Relaxed surfaces of Y3Fe2Ga3O12 (Ia-3d)

Miller indices refer to the conventional cell with roughly a = 12.5 Å. A slab's termination, or an adsorbate's site, needn't be the most stable one. Unless it was free, the lattice is the bulk crystal's, which may come from another functional.

A (110) slab with OH added as an adsorbate (8 Fe, 12 Ga, 1 H, 49 O and 12 Y atoms, net moment 1 μB), relaxed in r2SCAN with the first 42 atoms held:
82
Lattice="10.6823 0 0 -3.5631 10.0706 0 0 0 24.0228" pbc="T T F"
Fe 8.574 5.162 6.571
O -1.255 6.689 6.556
O 6.706 5.103 6.731
O 6.88 1.908 6.769
O 5.986 7.978 6.794
O 1.508 3.923 6.924
O 9.763 1.378 7.165
O 3.27 9.051 7.319
Ga 6.144 3.42 7.416
Ga 5.355 6.447 7.398
Fe 6.073 0.586 7.649
Y 2.397 2.183 7.581
O 4.354 3.394 7.566
Y -0.684 8.431 7.674
O 4.234 0.197 7.839
O 3.542 6.067 7.928
Y 5.412 9.659 7.891
O -2.063 10.052 8.045
O -1.382 4.363 8.109
Ga 9.704 2.501 8.534
Y 0.914 5.014 8.542
Ga 2.816 7.662 8.494
O 0.98 7.362 8.756
O 0.791 2.777 9.146
O 6.645 3.713 9.197
O 5.816 6.358 9.197
Ga 4.451 0.629 9.671
O 3.462 2.187 9.683
Y 4.45 4.406 9.671
Y 8.011 5.665 9.671
O -1.684 7.884 9.683
Ga -2.673 9.441 9.671
O 8.804 1.749 9.936
O 3.656 8.322 9.936
O 6.249 0.846 10.022
O 6.212 9.225 10.022
O 2.255 4.47 10.509
O -0.477 5.6 10.509
Fe 1.78 2.518 10.761
Fe 7.121 2.518 10.761
Fe -0.002 7.553 10.761
Fe 5.339 7.553 10.761
O 1.36 0.587 10.973
O 0.432 9.504 10.954
O 4.378 5.968 11.443
O 8.056 4.187 11.486
O 7.013 6.698 11.461
O 5.49 3.381 11.578
Y 9.685 0.7 11.719
O 1.645 7.364 11.734
Ga 2.602 5.813 11.788
Y 2.805 9.344 11.762
Ga -0.844 4.362 11.885
O 0.076 2.771 12.024
O 7.6 1.233 12.222
O 5.008 8.696 12.395
O -1.005 7.795 12.478
O 2.606 2.365 12.647
Ga 7.765 7.707 12.708
Y 2.737 0.07 12.776
Ga 4.395 2.726 12.891
O -3.108 9.487 13.053
O 4.909 0.978 13.221
Y 6.609 4.758 13.255
O 2.161 5.244 13.467
O -0.561 4.838 13.661
Ga 6.727 1.313 13.92
Y 1.091 3.351 14.047
O 4.636 4.046 14.141
O 7.824 6.544 14.154
O 7.122 2.99 14.322
Ga 4.761 8.553 14.29
O 3.253 9.587 14.261
Y -0.778 6.827 14.394
Fe 3.495 5.353 14.783
O 4.512 6.835 14.794
O -1.269 9.048 14.907
O 0.911 1.356 14.952
Fe -2.923 9.723 14.986
O 6.116 9.308 15.342
O 2.121 4.419 15.883
H 2.34 4.014 16.725

A (110) slab with OH added as an adsorbate (8 Fe, 12 Ga, 1 H, 49 O and 12 Y atoms, net moment 1 μB), relaxed in r2SCAN with the first 42 atoms held:
82
Lattice="10.6823 0 0 -3.5631 10.0706 0 0 0 24.0228" pbc="T T F"
Fe 8.574 5.162 6.571
O -1.255 6.689 6.556
O 6.706 5.103 6.731
O 6.88 1.908 6.769
O 5.986 7.978 6.794
O 1.508 3.923 6.924
O 9.763 1.378 7.165
O 3.27 9.051 7.319
Ga 6.144 3.42 7.416
Ga 5.355 6.447 7.398
Fe 6.073 0.586 7.649
Y 2.397 2.183 7.581
O 4.354 3.394 7.566
Y -0.684 8.431 7.674
O 4.234 0.197 7.839
O 3.542 6.067 7.928
Y 5.412 9.659 7.891
O -2.063 10.052 8.045
O -1.382 4.363 8.109
Ga 9.704 2.501 8.534
Y 0.914 5.014 8.542
Ga 2.816 7.662 8.494
O 0.98 7.362 8.756
O 0.791 2.777 9.146
O 6.645 3.713 9.197
O 5.816 6.358 9.197
Ga 4.451 0.629 9.671
O 3.462 2.187 9.683
Y 4.45 4.406 9.671
Y 8.011 5.665 9.671
O -1.684 7.884 9.683
Ga -2.673 9.441 9.671
O 8.804 1.749 9.936
O 3.656 8.322 9.936
O 6.249 0.846 10.022
O 6.212 9.225 10.022
O 2.255 4.47 10.509
O -0.477 5.6 10.509
Fe 1.78 2.518 10.761
Fe 7.121 2.518 10.761
Fe -0.002 7.553 10.761
Fe 5.339 7.553 10.761
O 0.392 9.499 10.918
O 1.324 0.582 10.975
O 8.007 4.217 11.502
O 7.017 6.731 11.478
O 5.382 3.408 11.634
O 4.433 5.931 11.553
O 1.725 7.416 11.581
Y 9.71 0.673 11.729
Ga 2.601 5.838 11.737
Y 2.779 9.366 11.74
Ga -0.876 4.331 11.909
O 0.109 2.759 11.983
O 7.623 1.332 12.312
O 4.949 8.735 12.342
O 2.695 2.316 12.519
O -0.856 7.722 12.518
Y 2.725 0.059 12.771
Ga 7.957 7.595 12.763
Y 6.337 5.043 13.022
O -3.093 9.361 13.007
O 4.858 0.846 13.182
Ga 4.451 2.729 13.165
O 1.851 5.486 13.371
O -0.58 4.587 13.723
Ga 6.6 1.28 13.9
Y 1.277 3.279 13.928
O 7.953 6.32 14.067
O 6.166 3.038 14.178
Ga 4.804 8.495 14.222
O 3.329 9.595 14.337
Y -0.476 6.581 14.397
O 4.606 6.655 14.433
O 3.501 3.797 14.525
O 1.093 1.235 14.746
Fe 3.134 5.603 14.759
O -1.284 8.901 14.912
Fe -2.873 9.623 14.955
O 6.17 9.119 15.317
O 1.428 5.97 15.814
H 1.505 6.114 16.762

A (110) slab (8 Fe, 12 Ga, 48 O and 12 Y atoms), relaxed in r2SCAN with the first 42 atoms held:
80
Lattice="10.6823 0 0 -3.5631 10.0706 0 0 0 24.0228" pbc="T T F"
Fe 8.574 5.162 6.571
O -1.255 6.689 6.556
O 6.706 5.103 6.731
O 6.88 1.908 6.769
O 5.986 7.978 6.794
O 1.508 3.923 6.924
O 9.763 1.378 7.165
O 3.27 9.051 7.319
Ga 6.144 3.42 7.416
Ga 5.355 6.447 7.398
Fe 6.073 0.586 7.649
Y 2.397 2.183 7.581
O 4.354 3.394 7.566
Y -0.684 8.431 7.674
O 4.234 0.197 7.839
O 3.542 6.067 7.928
Y 5.412 9.659 7.891
O -2.063 10.052 8.045
O -1.382 4.363 8.109
Ga 9.704 2.501 8.534
Y 0.914 5.014 8.542
Ga 2.816 7.662 8.494
O 0.98 7.362 8.756
O 0.791 2.777 9.146
O 6.645 3.713 9.197
O 5.816 6.358 9.197
Ga 4.451 0.629 9.671
O 3.462 2.187 9.683
Y 4.45 4.406 9.671
Y 8.011 5.665 9.671
O -1.684 7.884 9.683
Ga -2.673 9.441 9.671
O 8.804 1.749 9.936
O 3.656 8.322 9.936
O 6.249 0.846 10.022
O 6.212 9.225 10.022
O 2.255 4.47 10.509
O -0.477 5.6 10.509
Fe 1.78 2.518 10.761
Fe 7.121 2.518 10.761
Fe -0.002 7.553 10.761
Fe 5.339 7.553 10.761
O 0.405 9.505 10.916
O 1.317 0.579 10.979
O 8.088 4.191 11.51
O 6.961 6.679 11.506
O 5.491 3.458 11.589
O 1.67 7.442 11.635
Y 9.738 0.683 11.739
Ga 2.391 5.824 11.748
Y 2.803 9.378 11.76
Ga -0.807 4.329 11.924
O 4.251 5.941 11.87
O 0.178 2.767 11.987
O 7.642 1.307 12.299
O 4.99 8.746 12.312
O 2.805 2.336 12.419
O -0.952 7.773 12.407
Y 2.71 0.093 12.846
Ga 7.876 7.63 12.765
Ga 4.588 2.688 13.035
O -3.125 9.381 13.064
O 4.939 0.834 13.166
Y 6.659 4.902 13.161
O 1.922 5.744 13.634
O -0.424 4.637 13.701
Ga 6.684 1.2 13.941
Y 1.465 3.324 13.883
Fe 3.789 5.731 13.908
O 8.106 6.311 14.025
O 6.357 2.962 14.192
O 3.781 3.918 14.219
Ga 5.02 8.613 14.25
Y -0.429 6.763 14.253
O 3.383 9.5 14.292
O 5.173 6.751 14.418
O 1.404 1.336 14.605
O -1.124 8.783 14.856
Fe -2.766 9.703 15.019
O 6.176 9.396 15.401

A (110) slab with OH added as an adsorbate (8 Fe, 12 Ga, 1 H, 49 O and 12 Y atoms, net moment 1 μB), relaxed in HSE06+D4 with the first 42 atoms held:
82
Lattice="10.6823 0 0 -3.5631 10.0706 0 0 0 24.0228" pbc="T T F"
Fe 8.574 5.162 6.571
O -1.255 6.689 6.556
O 6.706 5.103 6.731
O 6.88 1.908 6.769
O 5.986 7.978 6.794
O 1.508 3.923 6.924
O 9.763 1.378 7.165
O 3.27 9.051 7.319
Ga 6.144 3.42 7.416
Ga 5.355 6.447 7.398
Fe 6.073 0.586 7.649
Y 2.397 2.183 7.581
O 4.354 3.394 7.566
Y -0.684 8.431 7.674
O 4.234 0.197 7.839
O 3.542 6.067 7.928
Y 5.412 9.659 7.891
O -2.063 10.052 8.045
O -1.382 4.363 8.109
Ga 9.704 2.501 8.534
Y 0.914 5.014 8.542
Ga 2.816 7.662 8.494
O 0.98 7.362 8.756
O 0.791 2.777 9.146
O 6.645 3.713 9.197
O 5.816 6.358 9.197
Ga 4.451 0.629 9.671
O 3.462 2.187 9.683
Y 4.45 4.406 9.671
Y 8.011 5.665 9.671
O -1.684 7.884 9.683
Ga -2.673 9.441 9.671
O 8.804 1.749 9.936
O 3.656 8.322 9.936
O 6.249 0.846 10.022
O 6.212 9.225 10.022
O 2.255 4.47 10.509
O -0.477 5.6 10.509
Fe 1.78 2.518 10.761
Fe 7.121 2.518 10.761
Fe -0.002 7.553 10.761
Fe 5.339 7.553 10.761
O 0.387 9.491 10.898
O 1.322 0.586 10.962
O 8.012 4.215 11.484
O 4.424 5.937 11.53
O 7.014 6.724 11.465
O 5.384 3.422 11.617
O 1.724 7.426 11.57
Y 9.708 0.676 11.71
Ga 2.596 5.848 11.715
Y 2.787 9.358 11.717
Ga -0.871 4.323 11.883
O 0.11 2.759 11.955
O 7.63 1.34 12.29
O 4.945 8.745 12.315
O 2.685 2.3 12.504
O -0.857 7.726 12.497
Y 2.736 0.055 12.727
Ga 7.96 7.597 12.734
Y 6.368 5.026 12.988
O -3.096 9.357 12.964
O 4.848 0.865 13.132
Ga 4.438 2.742 13.135
O 1.839 5.485 13.34
O -0.578 4.584 13.692
Ga 6.583 1.285 13.854
Y 1.269 3.271 13.891
O 7.968 6.322 14.033
O 6.161 3.042 14.139
Ga 4.783 8.508 14.189
Y -0.467 6.565 14.343
O 3.301 9.597 14.274
O 4.58 6.678 14.413
O 3.483 3.806 14.481
O 0.983 1.28 14.729
Fe 3.125 5.613 14.711
O -1.3 8.986 14.848
Fe -2.902 9.653 14.886
O 6.148 9.163 15.256
O 1.441 6.047 15.766
H 1.518 6.241 16.701
